Relaxed structures from a DFT study of these cases:
- Sn on In's site with added H near the interface of amorphous Al2O3 on bixbyite In2O3(001)
- Sn on In's site near the interface of amorphous Al2O3 on bixbyite In2O3(001)

They can include metastable forms and reference structures, such as a clean host or a free molecule. Learned potentials proposed many of the starting structures, and made any amorphous part.

A periodic cell (Al44HIn47O138Sn, charge +2), relaxed in HSE06:
231
Lattice="10.1571 0 0 0 10.1571 0 0 0 26.5713" pbc="T T T"
O 9.592 3.223 0.005
O 6.446 3.992 0.184
O 1.952 4.52 0.269
O 3.87 9.5 0.373
In 2.684 7.788 0.928
In 0.076 4.975 1.047
In 7.872 2.696 1.113
In 7.593 7.768 1.132
In 0.21 9.846 1.06
In 5.293 0.587 1.246
In 2.707 2.799 1.222
In 5.342 5.439 1.248
O 9.312 1.243 2.122
O 1.183 6.43 2.144
O 4.188 4.058 2.244
O 6.307 9.105 2.159
O 3.995 6.804 2.332
O 1.703 9.174 2.426
O 8.749 4.138 2.489
O 6.78 6.351 2.536
O 9.055 8.672 2.486
O 3.665 1.355 2.562
O 6.501 1.738 2.65
O 1.389 3.623 2.693
In 7.821 0.132 3.317
In 2.642 5.251 3.288
In 0.471 7.764 3.618
In 5.5 7.763 3.644
In 4.91 2.698 3.744
In 9.983 2.68 3.655
In 2.654 0.167 3.967
In 7.792 5.229 4.038
O 1.348 1.703 4.84
O 6.436 3.695 4.835
O 9.11 6.809 4.809
O 4.001 8.741 4.761
O 8.748 1.273 4.893
O 3.653 4.159 4.92
O 1.722 6.358 4.877
O 6.778 9.203 4.895
O 1.232 9.108 5.221
O 4.106 1.363 5.296
O 9.206 4.034 5.271
O 6.314 6.458 5.256
In 0.163 0.504 6.199
In 2.679 2.724 6.203
In 7.78 2.701 6.191
In 5.214 4.91 6.223
In 0.17 5.589 6.199
In 2.656 7.778 6.175
In 7.762 7.785 6.163
In 5.213 9.98 6.171
O 6.407 1.293 7.198
O 1.261 4.053 7.22
O 4.082 6.457 7.203
O 9.109 9.185 7.202
O 3.637 9.241 7.52
O 1.691 1.295 7.585
O 6.812 4.087 7.556
O 8.733 6.4 7.556
O 9.072 1.682 7.713
O 4.034 3.675 7.672
O 1.346 6.824 7.655
O 6.465 8.798 7.753
Sn 7.766 0.198 8.387
In 2.688 5.237 8.437
In 4.71 7.838 8.731
In 0.52 2.709 8.772
In 5.567 2.729 8.775
In 9.968 7.783 8.762
H 6.962 7.606 8.923
In 2.662 0.192 9.104
In 7.855 5.172 9.052
O 6.578 6.994 9.587
O 6.847 1.289 9.865
O 4.046 1.73 9.931
O 9.137 3.651 9.876
O 1.31 8.767 9.897
O 8.675 9.257 9.869
O 1.725 4.143 9.991
O 3.723 6.373 9.98
O 6.379 4.145 10.279
O 9.183 6.444 10.324
O 4.047 9.155 10.314
O 1.266 1.371 10.355
In 7.787 2.73 11.298
In 0.147 4.886 11.323
In 2.672 7.821 11.338
In 7.779 7.797 11.35
In 0.143 10.025 11.332
In 5.165 0.525 11.351
In 2.674 2.672 11.37
In 5.189 5.537 11.361
O 4.111 3.996 12.2
O 6.304 9.14 12.188
O 1.236 6.435 12.345
O 9.16 1.381 12.363
O 6.77 6.353 12.507
O 6.394 1.821 12.583
O 8.74 4.137 12.622
O 9.123 8.794 12.616
O 1.333 3.648 12.743
O 4.013 6.851 12.698
O 1.688 9.197 12.659
O 3.617 1.286 12.834
In 7.653 0.148 13.444
In 2.695 5.255 13.43
In 0.406 7.746 13.823
In 4.901 2.701 13.902
In 9.986 2.721 13.939
In 5.493 7.735 13.952
In 7.86 5.293 14.149
In 2.553 0.059 14.31
O 3.794 4.22 14.818
O 8.897 6.982 14.808
O 6.993 8.918 14.839
O 4.168 9.044 14.976
O 1.05 1.408 15.071
O 6.695 3.547 15.08
O 8.67 1.123 15.182
O 5.826 1.199 15.169
O 6.111 6.101 15.192
O 9.321 4.157 15.316
O 2.14 6.285 15.253
O 1.095 8.919 15.423
Al 7.249 1.99 15.799
Al 8.006 8.055 15.942
Al 4.782 0.126 16.086
Al 10.14 0.166 16.097
O 3.348 1.169 16.206
Al 6.034 4.728 16.264
Al 3.047 4.896 16.307
O 1.578 3.852 16.392
Al 1.919 2.084 16.73
Al 0.028 4.745 16.723
Al 1.662 7.242 16.712
O 9.132 9.052 16.908
O 4.628 4.09 17.119
O 0.079 6.48 17.164
O 7.053 7.575 17.333
O 7.466 4.861 17.387
O 0.648 1.059 17.526
O 7.291 2.052 17.554
O 5.577 9.887 17.574
O 2.83 6.085 17.652
O 1.45 8.47 18.024
O 9.759 3.916 18.313
O 2.454 2.782 18.448
Al 7.994 3.453 18.429
Al 7.595 6.309 18.4
Al 9.848 8.151 18.37
Al 4.176 3.202 18.574
Al 5.854 8.282 18.577
Al 6.499 0.806 18.726
O 4.136 7.98 18.954
Al 0.761 0.706 19.279
Al 2.598 8.705 19.349
O 5 1.802 19.373
Al 1.1 3.588 19.358
Al 3.36 6.213 19.412
O 6.213 6.589 19.393
O 8.902 6.956 19.442
O 6.822 9.399 19.588
O 9.735 9.545 19.6
O 6.927 3.91 19.723
O 4.291 4.565 19.664
O 2.458 0.257 19.757
O 7.708 1.447 20.033
O 0.305 2.194 20.167
O 1.887 4.876 20.257
O 2.119 7.322 20.308
Al 5.947 5.32 20.603
Al 8.235 9.84 20.658
Al 3.934 1.016 20.781
Al 6.497 2.573 20.926
O 4.295 6.269 21.213
Al 8.572 6.79 21.256
Al 3.698 4.243 21.428
O 3.103 2.481 21.513
Al 9.278 2.273 21.573
Al 1.673 6.166 21.644
O 5.539 1.235 21.737
O 7.314 5.685 21.737
O 5.457 3.953 21.797
O 7.902 8.379 21.797
O 3.743 9.506 21.782
O 9.183 0.542 22.014
O 10.062 6.125 22
O 7.77 2.954 22.109
Al 3.995 7.726 22.196
O 0.159 3.397 22.507
O 2.504 4.679 22.701
Al 1.836 2.865 22.821
O 2.412 7.353 22.868
O 1.5 0.984 22.96
Al 6.951 4.248 23.087
Al 2.945 0.009 23.212
Al 6.947 8.313 23.338
Al 0.013 0.09 23.404
Al 9.975 4.967 23.399
Al 5.735 1.204 23.481
O 5.231 7.738 23.49
O 0.13 8.589 23.969
O 6.903 10.036 23.986
O 4.117 0.935 24.135
O 6.175 2.739 24.18
O 8.449 4.699 24.168
O 6.138 5.394 24.191
O 7.96 7.416 24.445
Al 1.771 7.715 24.536
O 1.659 3.163 24.606
O 0.87 5.889 24.568
O 2.512 9.361 24.668
O 9.496 1.062 24.79
Al 4.842 6.374 24.893
Al 2.331 4.874 25.15
Al 7.515 5.84 25.237
O 4.114 4.608 25.321
Al 7.929 0.36 25.377
Al 9.466 7.801 25.401
O 3.149 6.835 25.469
Al 0.472 2.262 25.574
Al 5.271 3.286 25.579
Al 3.236 0.486 25.754
O 6.038 6.741 26.304
O 8.621 9.164 26.329
O 4.223 2.019 26.446
O 0.884 8.1 26.351
O 1.592 1.186 26.544
O 6.961 1.159 26.549
O 8.798 6.361 26.547

A periodic cell (Al44HIn47O138Sn, charge +2), relaxed in HSE06:
231
Lattice="10.1571 0 0 0 10.1571 0 0 0 26.5713" pbc="T T T"
O 1.572 1.086 0
O 9.581 3.161 0.012
O 6.504 3.946 0.203
O 1.949 4.516 0.194
O 3.866 9.428 0.355
In 2.659 7.723 0.889
In 0.086 4.939 0.991
In 7.876 2.647 1.14
In 7.584 7.716 1.139
In 0.198 9.798 1.066
In 2.705 2.797 1.164
In 5.293 5.384 1.165
In 5.27 0.53 1.257
O 9.303 1.199 2.134
O 1.173 6.392 2.12
O 4.176 4.021 2.228
O 6.303 9.063 2.185
O 3.977 6.76 2.292
O 1.694 9.125 2.415
O 3.65 1.327 2.538
O 8.762 4.11 2.481
O 6.743 6.293 2.51
O 9.042 8.63 2.496
O 6.487 1.688 2.663
O 1.39 3.591 2.652
In 7.812 0.096 3.332
In 2.632 5.217 3.267
In 9.983 2.664 3.639
In 0.484 7.726 3.605
In 5.473 7.698 3.623
In 4.895 2.683 3.719
In 2.626 0.15 3.93
In 7.778 5.19 4.009
O 3.989 8.72 4.726
O 1.341 1.694 4.823
O 6.425 3.664 4.829
O 9.116 6.769 4.777
O 8.743 1.25 4.892
O 3.648 4.149 4.908
O 1.727 6.338 4.862
O 6.759 9.174 4.947
O 6.315 6.435 5.244
O 1.243 9.091 5.216
O 4.079 1.368 5.264
O 9.199 4.014 5.26
In 7.806 7.752 6.117
In 5.163 9.994 6.103
In 0.175 0.494 6.186
In 2.668 2.721 6.196
In 7.774 2.684 6.181
In 5.21 4.887 6.221
In 0.163 5.567 6.19
In 2.669 7.757 6.17
O 6.423 1.18 7.188
O 1.256 4.042 7.21
O 4.082 6.436 7.209
O 9.106 9.194 7.183
O 8.714 6.399 7.543
O 3.732 9.214 7.519
O 1.699 1.281 7.573
O 6.801 4.056 7.553
O 1.331 6.82 7.623
O 9.09 1.709 7.697
O 4.027 3.654 7.667
O 6.605 8.663 7.934
Sn 7.832 0.244 8.405
In 2.666 5.226 8.429
H 6.913 7.991 8.594
In 0.512 2.724 8.785
In 5.565 2.726 8.793
In 4.68 7.765 8.811
In 9.966 7.781 8.754
In 2.672 0.194 9.097
In 7.775 5.235 9.074
O 6.412 6.881 9.758
O 6.864 1.301 9.85
O 4.044 1.736 9.932
O 9.121 3.697 9.866
O 1.308 8.784 9.86
O 8.7 9.283 9.859
O 1.702 4.147 9.983
O 3.587 6.368 9.997
O 1.27 1.391 10.343
O 6.366 4.101 10.292
O 9.171 6.472 10.311
O 4.028 9.165 10.319
In 7.796 2.76 11.296
In 0.138 4.924 11.322
In 5.233 5.618 11.309
In 2.636 7.842 11.347
In 7.71 7.8 11.305
In 0.132 10.047 11.313
In 5.142 0.538 11.361
In 2.678 2.718 11.364
O 4.125 4.063 12.177
O 6.284 9.166 12.184
O 9.169 1.411 12.358
O 1.214 6.47 12.384
O 6.397 1.837 12.563
O 8.749 4.167 12.64
O 6.78 6.381 12.585
O 9.082 8.803 12.574
O 1.675 9.249 12.623
O 1.349 3.701 12.742
O 4.015 6.892 12.686
O 3.606 1.339 12.83
In 7.657 0.167 13.415
In 2.719 5.304 13.437
In 0.364 7.816 13.811
In 4.921 2.764 13.85
In 9.989 2.784 13.934
In 5.479 7.759 13.964
In 7.868 5.337 14.176
In 2.512 0.13 14.299
O 3.834 4.262 14.822
O 6.982 8.96 14.829
O 8.912 7.011 14.862
O 4.148 9.113 14.954
O 5.808 1.272 15.144
O 1.052 1.535 15.102
O 6.717 3.591 15.064
O 8.659 1.154 15.169
O 6.096 6.142 15.245
O 2.201 6.322 15.307
O 1.006 9.09 15.309
O 9.345 4.196 15.354
Al 7.246 2.027 15.783
Al 7.995 8.107 15.931
Al 4.76 0.204 16.05
Al 10.108 0.238 16.08
O 3.327 1.213 16.253
Al 6.03 4.732 16.263
Al 3.113 4.917 16.323
O 1.621 3.92 16.456
Al 1.9 2.134 16.759
Al 0.047 4.755 16.776
Al 1.756 7.167 16.814
O 9.12 9.086 16.905
O 4.648 4.074 17.152
O 0.153 6.481 17.245
O 7.037 7.62 17.322
O 7.476 4.876 17.384
O 0.615 1.104 17.54
O 7.313 2.098 17.541
O 5.632 9.981 17.501
O 3.022 6.139 17.677
O 1.452 8.517 17.952
Al 9.832 8.154 18.322
Al 8.009 3.482 18.444
O 9.779 3.949 18.386
Al 7.477 6.319 18.386
O 2.424 2.818 18.519
Al 5.869 8.421 18.462
Al 4.15 3.224 18.618
Al 6.513 0.867 18.703
O 4.181 8.188 18.905
O 5.967 6.501 19.238
Al 0.734 0.724 19.284
Al 2.582 8.749 19.28
O 4.989 1.808 19.378
Al 3.798 6.401 19.35
O 8.782 6.983 19.412
Al 1.101 3.588 19.485
O 6.831 9.426 19.544
O 9.74 9.525 19.602
O 6.899 3.918 19.713
O 4.223 4.572 19.734
O 2.426 0.267 19.762
O 7.695 1.461 20.014
O 2.202 7.263 20.124
O 0.277 2.179 20.215
O 1.83 4.724 20.63
Al 5.914 5.284 20.613
Al 8.221 9.87 20.643
Al 3.936 1.004 20.779
Al 6.504 2.569 20.928
O 4.389 6.36 21.196
Al 8.51 6.832 21.227
O 3.092 2.421 21.536
Al 3.635 4.202 21.51
Al 1.569 6.312 21.454
O 5.554 1.218 21.737
Al 9.325 2.286 21.654
O 7.273 5.72 21.688
O 5.452 3.934 21.803
O 7.854 8.412 21.782
O 3.734 9.492 21.776
O 10.011 6.18 21.942
O 9.157 0.544 22.027
O 7.794 2.982 22.094
Al 4.006 7.733 22.221
O 0.223 3.402 22.583
O 2.371 7.299 22.755
Al 1.899 2.803 22.93
O 1.47 0.938 22.961
Al 6.92 4.229 23.088
O 2.809 4.456 23.081
Al 2.927 10.15 23.196
Al 6.926 8.321 23.34
Al 10.146 0.048 23.404
Al 9.96 4.993 23.358
Al 5.712 1.188 23.484
O 5.217 7.751 23.523
O 0.122 8.543 23.944
O 6.88 10.028 23.998
O 4.091 0.914 24.129
O 8.432 4.715 24.123
O 6.167 2.723 24.182
O 6.116 5.39 24.17
O 7.953 7.414 24.422
O 0.892 5.845 24.497
Al 1.757 7.636 24.474
O 2.519 9.287 24.624
O 1.691 3.003 24.703
O 9.472 1.004 24.798
Al 4.856 6.371 24.906
Al 2.416 4.771 25.026
Al 7.508 5.838 25.212
Al 7.904 0.324 25.394
O 3.152 6.788 25.372
Al 9.457 7.782 25.394
Al 0.452 2.173 25.609
Al 5.316 3.22 25.636
O 4.211 4.607 25.566
Al 3.217 0.418 25.746
O 6.066 6.738 26.292
O 0.879 8.053 26.324
O 8.608 9.128 26.338
O 4.224 1.952 26.446
O 8.801 6.334 26.517
O 6.934 1.126 26.559
